Relaxed point defects in LiAl3Nd7NaO16 (Cm)

Each is one defect in a periodic cell, named by the atoms that it adds and removes. Nearby atoms may have rearranged, and its site needn't be the most stable one. Unless it was free, the lattice is the bulk crystal's, which may come from another functional.

One interstitial H atom (Al12HLi4Na4Nd28O64, charge +1), loosely relaxed in r2SCAN:
113
Lattice="7.3803 -7.3768 0.0009 7.3803 7.3768 0.0009 0.0014 0 12.4323" pbc="T T T"
O 5.601 -3.68 0.047
Al 7.394 -3.694 0.012
O 7.396 -1.896 0.001
O 3.704 -1.792 0.032
O 9.294 0 0.026
O 3.703 1.792 0.032
O 7.396 1.896 0.001
O 5.601 3.679 0.048
Al 7.394 3.694 0.012
O 7.393 -5.49 0.052
Li 3.708 -3.696 0.088
Al 3.68 0 0.094
Li 7.396 0 0.075
Li 3.708 3.696 0.088
O 7.392 5.49 0.052
O 1.871 -0.001 0.197
H 0.337 -0.001 1.456
Nd 12.87 -1.883 1.745
Nd 12.871 1.884 1.744
Nd 9.369 -5.367 1.781
Nd 5.634 -1.787 1.764
Nd 9.252 -1.824 1.752
Nd 5.634 1.786 1.765
Nd 9.25 1.825 1.752
Nd 9.369 5.366 1.781
O 7.435 -3.655 2.127
O 3.802 0 2.134
O 11.096 0.001 2.126
O 7.434 3.655 2.127
O 10.981 -3.624 2.162
O 7.302 0 2.157
O 10.981 3.625 2.162
O 14.597 0.001 2.288
O 5.556 -5.497 4.161
O 5.558 -1.878 4.176
O 1.881 -1.82 4.17
O 9.237 -1.799 4.179
O 1.88 1.821 4.169
O 9.238 1.799 4.179
O 5.559 1.88 4.176
O 5.556 5.497 4.161
Na 3.714 -3.705 4.409
Na 7.411 0.001 4.409
Na 3.714 3.706 4.409
Nd 7.386 -3.674 4.455
Na 0.033 0.001 4.469
Nd 3.715 0.001 4.456
Nd 11.07 0 4.451
Nd 7.387 3.674 4.455
Al 5.552 -5.531 6.027
Al 1.865 -1.846 6.035
Al 5.551 -1.845 6.047
Al 9.24 -1.84 6.05
Al 1.865 1.847 6.035
Al 5.551 1.846 6.046
Al 9.24 1.841 6.05
Al 5.552 5.532 6.026
O 7.399 -5.499 6.25
O 9.205 -3.687 6.232
O 5.513 0.001 6.234
O 12.901 0 6.23
O 9.205 3.688 6.232
O 7.398 5.499 6.25
O 5.588 -3.691 6.28
O 7.394 -1.88 6.263
O 3.706 -1.807 6.259
O 11.09 -1.807 6.254
O 1.895 0.001 6.272
O 9.278 0 6.288
O 3.706 1.808 6.259
O 11.09 1.808 6.254
O 7.394 1.881 6.264
O 5.588 3.692 6.28
Nd 3.698 -3.685 7.89
Nd 0.014 0.001 7.898
Nd 7.386 0.002 7.898
Nd 3.698 3.687 7.891
Nd 7.406 -3.692 7.963
Nd 3.706 0 7.968
Nd 11.1 -0.001 7.959
Nd 7.407 3.691 7.963
O 9.244 -1.875 8.34
O 5.545 -1.814 8.349
O 5.544 1.815 8.349
O 9.246 1.876 8.34
O 9.239 -5.505 8.352
O 12.938 -1.816 8.355
O 12.937 1.816 8.355
O 9.238 5.506 8.351
O 3.755 -3.676 10.189
O 0.107 -0.001 10.204
O 7.434 -0.001 10.187
O 3.755 3.674 10.19
O 7.362 -3.702 10.35
O 11.055 0.001 10.341
O 3.616 0 10.362
O 7.361 3.703 10.35
Nd 5.527 -5.491 10.761
Nd 1.872 -1.844 10.775
Nd 5.534 -1.841 10.779
Nd 9.217 -1.833 10.76
Nd 1.871 1.845 10.775
Nd 5.535 1.842 10.779
Nd 9.215 1.834 10.76
Nd 5.525 5.492 10.761
Li 14.744 0 12.134
O 9.188 -3.675 12.406
O 11.084 -1.79 12.423
O 5.483 0 12.402
Al 11.091 0 12.385
O 12.883 0.001 12.404
O 11.083 1.791 12.423
O 9.188 3.676 12.406

One interstitial H atom (Al12HLi4Na4Nd28O64, charge -1), loosely relaxed in r2SCAN:
113
Lattice="7.3803 -7.3768 0.0009 7.3803 7.3768 0.0009 0.0014 0 12.4323" pbc="T T T"
O 7.398 -5.472 0.038
O 3.692 -1.789 0.013
O 9.286 0.021 0.037
O 7.379 1.906 0.038
O 5.588 3.715 0.003
O 7.408 5.483 0.005
O 5.6 -3.674 0.054
Li 0.01 -0.001 0.13
O 1.906 0.014 0.052
Al 3.695 -0.002 0.066
Li 7.393 0.003 0.131
O 3.722 1.783 0.097
O 11.104 1.811 0.127
Li 3.704 3.694 0.076
Li 3.697 -3.678 0.182
Nd 9.295 -5.444 1.737
Nd 9.28 -1.857 1.731
Nd 12.934 -1.815 1.737
Nd 5.616 1.792 1.747
Nd 5.587 -1.812 1.762
Nd 12.993 1.764 1.754
Nd 9.296 1.906 1.76
Nd 9.255 5.496 1.766
O 7.443 -3.666 2.125
O 10.909 -3.593 2.143
O 11.11 -0.078 2.131
O 3.737 -0.011 2.118
O 7.394 3.7 2.128
O 7.197 -0.024 2.171
O 14.558 -0.034 2.174
O 10.847 3.727 2.178
O 5.506 -1.9 4.142
O 1.878 -1.769 4.143
O 5.543 -5.491 4.153
O 9.269 -1.801 4.205
O 1.872 1.822 4.167
O 9.228 1.775 4.16
O 5.527 1.902 4.177
O 5.488 5.483 4.208
Nd 7.404 -3.691 4.448
Na 11.075 -3.661 4.398
Nd 3.683 0.014 4.433
Na 7.401 -0.006 4.4
Na 11.078 3.667 4.384
Na 7.379 7.366 4.398
Nd 11.063 -0.063 4.464
Nd 7.338 3.682 4.451
Al 5.522 -1.855 5.987
Al 1.858 -1.844 5.985
Al 9.236 1.833 6.018
Al 12.909 1.84 6.01
Al 9.209 -1.845 6.104
Al 1.848 1.844 6.06
Al 5.533 1.846 6.07
Al 5.551 5.525 6.106
O 7.375 -5.499 6.215
O 9.191 -3.693 6.237
O 7.349 -1.886 6.168
O 3.691 -1.814 6.241
O 5.489 -0.01 6.198
O 12.88 0.002 6.238
O 11.074 1.807 6.226
O 7.39 1.876 6.225
O 9.202 3.687 6.189
O 7.413 5.493 6.169
O 5.559 -3.693 6.259
O 1.893 -0.005 6.258
O 9.266 0.001 6.301
O 3.69 1.804 6.259
O 5.572 3.681 6.291
O 11.07 -1.805 6.361
Nd 7.357 -3.688 7.946
Nd 0.017 -0.004 7.874
Nd 3.698 -0.018 7.948
Nd 7.356 -0.012 7.872
Nd 3.685 3.681 7.943
Nd 7.418 3.693 7.941
Nd 11.065 3.681 7.88
Nd 11.084 0.015 8.016
O 5.785 5.543 8.245
O 9.192 -5.528 8.291
O 8.974 -1.887 8.253
O 5.53 -1.813 8.344
O 5.563 1.788 8.283
O 12.911 1.823 8.34
O 9.244 1.895 8.326
O 9.239 5.496 8.34
H 11.081 -1.857 9.382
O 3.758 -3.67 10.177
O 0.032 -0.022 10.168
O 7.464 0.016 10.164
O 3.713 3.249 10.171
O 7.346 -3.688 10.334
O 3.652 -0.013 10.325
O 7.346 3.687 10.326
O 11.039 0.309 10.377
Nd 9.2 -1.802 10.701
Nd 5.56 5.557 10.702
Nd 5.525 -5.484 10.774
Nd 5.517 -1.856 10.776
Nd 1.856 -1.824 10.775
Nd 1.859 1.816 10.757
Nd 5.519 1.832 10.751
Nd 9.213 1.864 10.761
O 11.068 -1.771 12.266
Al 7.395 -3.68 12.418
O 9.185 -3.675 12.363
O 7.392 -1.891 12.432
O 5.486 -0.012 12.38
Al 11.075 0.028 12.369
O 12.868 -0.007 12.372
Al 7.377 3.696 12.412
O 9.173 3.686 12.374

One interstitial H atom (Al12HLi4Na4Nd28O64, atomic moments summing to 0.7 μB), relaxed in r2SCAN:
113
Lattice="7.3803 -7.3768 0.0009 7.3803 7.3768 0.0009 0.0014 0 12.4323" pbc="T T T"
O 7.394 -5.473 0.016
Al 7.383 -3.683 0.008
O 3.695 -1.784 0.001
O 1.906 0.017 0.047
Al 3.694 0.006 0.037
O 9.281 0.012 0.038
O 3.713 1.798 0.032
O 7.387 1.904 0.015
O 5.597 3.709 0.009
O 7.409 5.485 0.005
O 5.592 -3.681 0.052
Li 0.016 0.007 0.146
Li 7.386 0.008 0.142
O 11.092 1.801 0.057
Li 3.705 3.704 0.098
Li 3.697 -3.68 0.17
Nd 9.297 -5.455 1.742
Nd 9.28 -1.867 1.745
Nd 12.946 -1.808 1.749
Nd 5.609 1.795 1.746
Nd 1.885 -1.883 1.756
Nd 5.584 -1.804 1.754
Nd 12.984 1.774 1.754
Nd 9.297 1.906 1.753
O 7.434 -3.677 2.118
O 3.737 0.003 2.11
O 11.109 -0.045 2.121
O 7.403 3.694 2.117
O 10.905 -3.624 2.15
O 7.192 -0.01 2.166
O 14.559 -0.023 2.172
O 10.862 3.714 2.175
O 5.538 -5.491 4.161
O 5.535 -1.898 4.156
O 1.851 -1.784 4.155
O 9.248 -1.8 4.186
O 1.861 1.812 4.16
O 9.233 1.783 4.164
O 5.539 1.895 4.167
O 5.517 5.483 4.186
Na 3.702 -3.699 4.39
Nd 7.389 -3.683 4.441
Na 11.081 -3.673 4.388
Nd 3.686 0.006 4.435
Na 7.399 -0.003 4.39
Nd 11.062 -0.032 4.449
Nd 7.356 3.689 4.443
Na 7.382 7.366 4.395
Al 5.534 -5.531 6.015
Al 5.532 -1.852 6.01
Al 1.849 -1.843 6.007
Al 1.84 1.834 6.03
Al 5.541 1.839 6.041
Al 9.23 1.84 6.021
Al 9.221 -1.844 6.067
Al 5.538 5.528 6.065
O 7.377 -5.498 6.228
O 9.191 -3.697 6.227
O 7.371 -1.886 6.225
O 3.692 -1.811 6.234
O 5.499 -0.008 6.206
O 12.874 0.002 6.229
O 3.69 1.794 6.24
O 11.074 1.807 6.244
O 7.387 1.877 6.237
O 9.193 3.688 6.201
O 7.391 5.492 6.226
O 5.569 -3.691 6.269
O 11.07 -1.812 6.305
O 1.884 -0.005 6.261
O 9.268 0.001 6.287
O 5.575 3.681 6.278
Nd 0 -0.001 7.877
Nd 3.698 -0.019 7.95
Nd 7.366 -0.003 7.878
Nd 3.682 3.638 7.859
Nd 7.406 3.687 7.948
Nd 11.062 3.692 7.882
Nd 7.374 -3.692 7.953
Nd 11.079 0.021 7.972
O 9.207 -5.527 8.312
O 9.114 -1.871 8.299
O 5.53 -1.815 8.337
O 5.54 1.804 8.303
O 12.92 1.822 8.343
O 9.236 1.886 8.332
O 9.237 5.503 8.333
O 5.643 5.554 8.293
H 11.09 -2.027 9.423
O 3.751 -3.681 10.174
O 0.037 -0.027 10.169
O 7.437 0.02 10.168
O 3.709 3.484 10.158
O 7.338 -3.683 10.332
O 3.654 0.005 10.318
O 11.036 0.153 10.343
O 7.358 3.689 10.321
Nd 5.522 -5.494 10.774
Nd 5.512 -1.854 10.772
Nd 1.858 -1.825 10.772
Nd 9.168 -1.801 10.767
Nd 1.849 1.83 10.762
Nd 5.538 1.842 10.763
Nd 9.229 1.857 10.768
Nd 5.606 5.568 10.764
O 11.076 -1.779 12.331
O 9.176 -3.674 12.376
O 7.384 -1.89 12.431
O 5.485 0 12.375
Al 11.074 0.011 12.399
O 12.869 0.003 12.377
Al 7.386 3.693 12.431
O 9.177 3.69 12.376

One interstitial H atom (Al12HLi4Na4Nd28O64, charge +1), relaxed in HSE06:
113
Lattice="7.3803 -7.3768 0.0009 7.3803 7.3768 0.0009 0.0014 0 12.4323" pbc="T T T"
O 7.383 -5.482 0.049
O 3.692 -1.793 0.037
O 3.69 1.793 0.037
O 7.381 5.483 0.049
Li 3.702 -3.699 0.074
O 5.6 -3.674 0.109
Al 3.676 0 0.111
Li 7.393 0 0.056
O 9.296 0 0.065
Li 3.702 3.7 0.075
O 5.6 3.673 0.109
O 1.87 -0.001 0.296
H 0.327 0 1.528
Nd 12.866 -1.865 1.717
Nd 9.279 -1.841 1.736
Nd 9.278 1.842 1.736
Nd 12.867 1.866 1.717
Nd 9.377 -5.323 1.762
Nd 5.676 -1.752 1.75
Nd 5.675 1.752 1.751
Nd 9.376 5.322 1.762
O 10.864 -3.567 2.148
O 7.206 0.001 2.143
O 10.865 3.568 2.148
O 7.5 -3.629 2.152
O 3.898 -0.001 2.155
O 11.134 0.001 2.158
O 7.499 3.629 2.152
O 14.46 0 2.266
O 5.585 -5.418 4.154
O 5.589 -1.946 4.171
O 1.915 -1.755 4.152
O 9.263 -1.719 4.186
O 9.263 1.72 4.186
O 1.915 1.756 4.152
O 5.589 1.947 4.171
O 5.585 5.418 4.154
Na 11.091 -3.662 4.392
Na 0.029 0.001 4.448
Nd 3.681 0.001 4.449
Na 7.409 0 4.397
Na 11.091 3.662 4.392
Nd 7.35 -3.665 4.455
Nd 11.02 0 4.46
Nd 7.351 3.666 4.455
Al 5.553 -5.528 6.018
Al 1.865 -1.842 6.018
Al 5.548 -1.848 6.044
Al 1.865 1.843 6.018
Al 5.548 1.849 6.044
Al 5.553 5.529 6.018
Al 9.238 -1.837 6.057
Al 9.238 1.838 6.057
O 9.193 -3.689 6.186
O 5.498 0 6.183
O 12.893 0 6.184
O 9.193 3.69 6.186
O 7.402 -5.497 6.261
O 7.392 -1.885 6.285
O 3.706 -1.804 6.272
O 11.093 -1.803 6.276
O 1.898 0.001 6.334
O 3.706 1.805 6.272
O 11.093 1.803 6.276
O 7.393 1.886 6.285
O 7.402 5.498 6.261
O 5.592 -3.691 6.353
O 9.282 0.001 6.377
O 5.593 3.691 6.353
Nd 11.061 -3.697 7.895
Nd 0.005 0 7.91
Nd 7.36 0 7.899
Nd 11.06 3.697 7.895
Nd 7.434 -3.697 7.966
Nd 3.728 0.001 7.968
Nd 11.134 0 7.964
Nd 7.435 3.698 7.966
O 9.239 -5.423 8.391
O 9.247 -1.975 8.371
O 5.537 -1.718 8.381
O 12.954 -1.724 8.39
O 5.538 1.719 8.38
O 12.955 1.725 8.39
O 9.246 1.976 8.371
O 9.241 5.424 8.391
O 3.889 -3.663 10.164
O 0.247 0 10.201
O 7.569 0 10.158
O 3.889 3.663 10.164
O 7.296 -3.701 10.338
O 10.988 0 10.322
O 7.295 3.701 10.338
O 3.55 -0.001 10.352
Nd 5.506 -5.452 10.752
Nd 5.504 -1.87 10.781
Nd 1.855 -1.811 10.776
Nd 9.188 -1.804 10.757
Nd 1.857 1.811 10.776
Nd 9.188 1.805 10.757
Nd 5.502 1.87 10.78
Nd 5.506 5.453 10.753
Li 14.741 0 12.151
O 9.182 -3.676 12.334
O 5.475 0.001 12.339
Al 11.085 0 12.335
O 12.872 0.001 12.327
O 9.181 3.678 12.334
Al 7.392 -3.688 12.417
O 7.39 -1.891 12.417
O 11.083 -1.788 12.404
O 11.082 1.789 12.404
O 7.391 1.892 12.417
Al 7.392 3.689 12.417

One interstitial H atom (Al12HLi4Na4Nd28O64, atomic moments summing to 0.5 μB), loosely relaxed in HSE06:
113
Lattice="7.3803 -7.3768 0.0009 7.3803 7.3768 0.0009 0.0014 0 12.4323" pbc="T T T"
O 7.417 -1.875 0.02
O 3.684 -1.789 0.015
Al 3.7 0.001 0.043
O 7.374 1.918 0.019
O 7.411 5.503 0.037
O 5.609 -3.656 0.099
O 1.91 0.025 0.083
O 9.285 0.055 0.067
O 3.746 1.784 0.086
O 11.098 1.83 0.052
Li 7.4 -7.351 0.168
Li 3.697 -3.67 0.183
Li 7.395 0.022 0.168
Li 3.714 3.701 0.151
Nd 5.619 -5.598 1.735
Nd 9.314 -5.415 1.723
Nd 1.914 -1.909 1.747
Nd 9.32 -1.884 1.715
Nd 5.632 -1.763 1.742
Nd 12.969 -1.753 1.727
Nd 5.62 1.79 1.742
Nd 9.306 1.93 1.742
O 7.52 -3.675 2.135
O 10.785 -3.634 2.126
O 3.787 -0.023 2.138
O 7.4 3.691 2.132
O 7.071 0.024 2.153
O 11.146 0.003 2.156
O 14.43 0.009 2.155
O 10.737 3.703 2.164
O 5.566 -5.393 4.142
O 5.571 -1.964 4.136
O 1.878 -1.708 4.138
O 1.896 1.757 4.147
O 9.274 -1.715 4.168
O 9.258 1.729 4.158
O 5.547 1.97 4.167
O 5.54 5.435 4.167
Na 11.076 -3.667 4.346
Na 7.38 -7.371 4.36
Na 3.692 -3.687 4.362
Nd 7.35 -3.676 4.43
Nd 3.646 0.015 4.431
Na 7.39 0.017 4.366
Nd 11.015 0.004 4.442
Nd 7.308 3.694 4.439
Al 5.532 -5.509 5.999
Al 9.212 -5.538 6.024
Al 1.846 -1.828 5.993
Al 5.532 -1.846 5.993
Al 9.211 -1.817 6.042
Al 12.92 -1.828 6.04
Al 9.229 1.855 6.028
O 5.481 0 6.145
Al 5.539 1.85 6.052
O 9.182 3.706 6.15
O 7.374 -5.473 6.214
O 9.194 -3.678 6.173
O 7.371 -1.881 6.223
O 3.693 -1.796 6.235
O 12.871 0.019 6.175
O 11.077 1.815 6.248
O 7.386 1.901 6.236
O 7.388 5.503 6.225
O 5.568 -3.675 6.334
O 11.068 -1.787 6.296
O 1.89 0.005 6.306
O 3.685 1.818 6.267
O 5.562 3.701 6.329
O 9.268 0.016 6.351
Nd 11.022 -3.69 7.791
Nd 7.373 -7.359 7.869
Nd 3.724 -0.007 7.949
Nd 7.346 0.014 7.862
Nd 7.425 3.717 7.942
Nd 11.041 3.701 7.867
Nd 7.395 -3.679 7.955
Nd 11.119 0.026 7.975
O 9.151 -5.463 8.316
O 9.13 -1.946 8.333
O 13.002 -1.747 8.327
O 5.577 1.725 8.297
O 9.256 1.991 8.326
O 9.253 5.448 8.344
O 5.527 -1.723 8.362
O 12.926 1.758 8.366
O 3.826 -3.663 10.145
O 0.12 -0.056 10.144
O 7.538 0.125 10.13
O 3.753 3.143 10.061
O 7.227 -3.653 10.315
H 11.064 -3.255 10.291
O 3.604 -0.023 10.312
O 10.985 0.166 10.332
O 7.359 3.713 10.296
Nd 9.132 -1.667 10.741
Nd 9.226 1.88 10.747
Nd 5.654 5.651 10.745
Nd 5.486 -5.441 10.765
Nd 5.464 -1.9 10.769
Nd 1.849 -1.813 10.768
Nd 1.819 1.751 10.76
Nd 5.608 1.78 10.763
O 9.201 -3.673 12.213
O 5.492 -0.031 12.31
O 12.873 0.046 12.313
O 9.164 3.697 12.337
O 7.403 -5.456 12.43
Al 7.408 -3.666 12.374
O 11.084 -1.748 12.4
Al 11.075 0.041 12.373
O 5.584 3.731 12.38
Al 7.369 3.71 12.411

One interstitial H atom (Al12HLi4Na4Nd28O64, charge -1), relaxed in HSE06:
113
Lattice="7.3803 -7.3768 0.0009 7.3803 7.3768 0.0009 0.0014 0 12.4323" pbc="T T T"
O 7.393 -5.467 0.049
O 3.68 -1.79 0.02
O 7.366 1.91 0.041
Li 3.703 3.698 0.049
O 5.586 3.736 0.023
O 7.42 5.484 0.008
O 5.601 -3.666 0.107
Li 0.014 0.003 0.113
O 1.914 0.037 0.105
Al 3.7 -0.001 0.069
Li 7.395 0.007 0.117
O 9.293 0.033 0.082
O 3.741 1.786 0.105
Li 3.691 -3.68 0.185
O 11.131 1.806 0.166
Nd 9.327 -5.393 1.722
Nd 9.311 -1.878 1.708
Nd 5.625 -1.776 1.749
Nd 12.96 -1.794 1.729
Nd 13.009 1.729 1.745
Nd 5.639 1.778 1.731
Nd 9.305 1.928 1.745
Nd 9.266 5.474 1.753
O 10.809 -3.588 2.123
O 3.801 -0.009 2.139
O 7.507 -3.651 2.154
O 11.166 -0.126 2.161
O 14.429 -0.058 2.164
O 7.079 -0.008 2.164
O 7.419 3.702 2.162
O 10.697 3.723 2.179
O 5.577 -5.424 4.137
O 5.539 -1.977 4.123
O 1.91 -1.675 4.126
O 9.271 1.678 4.15
O 9.297 -1.742 4.214
O 1.898 1.766 4.158
O 5.545 1.967 4.185
O 5.502 5.409 4.22
Nd 7.371 -3.69 4.449
Na 11.062 -3.67 4.381
Nd 3.648 0.038 4.433
Na 7.402 -0.006 4.383
Na 11.076 3.666 4.362
Na 7.374 7.368 4.379
Nd 11.023 -0.085 4.466
Nd 7.27 3.682 4.46
Al 5.518 -1.863 5.967
Al 1.857 -1.841 5.964
Al 9.236 1.83 6.008
Al 12.908 1.84 5.994
Al 9.203 -1.846 6.12
O 5.478 -0.017 6.147
Al 1.842 1.84 6.056
Al 5.53 1.841 6.089
O 9.191 3.688 6.122
Al 5.547 5.524 6.126
O 7.372 -5.499 6.219
O 9.177 -3.695 6.196
O 7.343 -1.892 6.178
O 3.691 -1.814 6.242
O 12.868 0 6.197
O 11.077 1.804 6.243
O 7.391 1.878 6.241
O 7.414 5.485 6.178
O 5.553 -3.696 6.322
O 1.895 -0.007 6.323
O 3.686 1.798 6.283
O 11.067 -1.805 6.404
O 9.269 0.001 6.385
O 5.57 3.678 6.382
Nd 0.015 -0.002 7.887
Nd 3.734 -0.028 7.945
Nd 7.343 -0.027 7.878
Nd 7.448 3.713 7.944
Nd 11.04 3.686 7.882
Nd 7.357 -3.7 7.95
Nd 11.009 -3.71 7.95
Nd 11.127 0.03 8.014
O 9.167 -5.456 8.313
O 8.944 -1.965 8.279
O 5.565 1.684 8.308
O 5.813 5.614 8.282
O 5.528 -1.738 8.381
O 12.933 1.742 8.378
O 9.267 2.005 8.352
O 9.257 5.417 8.368
H 11.074 -1.842 9.379
O 7.594 0.058 10.137
O 3.751 3.215 10.144
O 3.888 -3.677 10.158
O 0.185 -0.041 10.152
O 7.281 -3.687 10.334
O 3.605 -0.013 10.316
O 7.283 3.674 10.31
O 10.997 0.349 10.362
Nd 9.173 -1.774 10.696
Nd 1.875 1.813 10.749
Nd 5.507 1.831 10.747
Nd 5.554 5.524 10.709
Nd 5.496 -5.46 10.778
Nd 5.477 -1.898 10.789
Nd 1.83 -1.772 10.783
Nd 9.193 1.847 10.751
O 11.05 -1.766 12.221
O 9.182 -3.682 12.309
O 5.485 -0.018 12.315
Al 11.075 0.032 12.339
O 12.869 -0.02 12.294
O 9.167 3.677 12.301
Al 7.393 -3.676 12.399
O 7.4 -1.885 12.429
Al 7.374 3.698 12.378
